Y2InBi3 (P-6m2)

This crystal was built from Y2InAs3 (P-6m2; itself a randomly generated crystal) by replacing As by Bi.

The geometry is from PBEsol (GPAW, 550 eV cutoff) under symmetry constraints. Single-point runs followed with LAK (VASP). Values from the machine-learned potential PET-MAD-S 1.6 and PBE (VASP) follow a separate relaxation.

Computing times, on virtual CPUs of a shared server
Method | k-points | One run
PBEsol (GPAW) | 10×10×4 | 2.9 min on 2 CPUs
PBE (VASP) | 10×10×4 | not given
LAK (VASP) | 10×10×4 | not given
PET-MAD-S 1.6 | n/a | under 1 s on 1 CPU
One run is the wall time to compute the 6-atom cell from scratch, at fixed geometry with those k-points, plus any analysis of its bands, orbitals and charges, which differs between methods.

A machine-learned potential finds that this structure, once disturbed, distorts and gains at least 23 meV per atom. The density of states is a broadened average over interpolated bands, and can be 20% or more from the value at the Fermi level itself.

The crystal is hexagonal, P-6m2 (No. 187), with a = 4.442 Å, c = 10.876 Å. Its sites are Bi 2h (1/3, 2/3, 0.3326), 1a (0, 0, 0); Y 2i (2/3, 1/3, 0.1722); In 1f (2/3, 1/3, 1/2).

Method | Formation energy (eV/atom) | Volume per atom (Å³) | Density of states at E_F (states/eV per atom)
PBEsol | −0.476 | 30.98 | 0.36
PET-MAD-S 1.6 | −0.584 | 32.07 | n/a
LAK | n/a | n/a | 0.27
PBE | −0.431 | 32.80 | 0.42

It has no band gap in PBEsol, and the states at the Fermi level are mainly Bi p and Y d.

At 0 K, PET-MAD-S 1.6 finds it unstable against strain.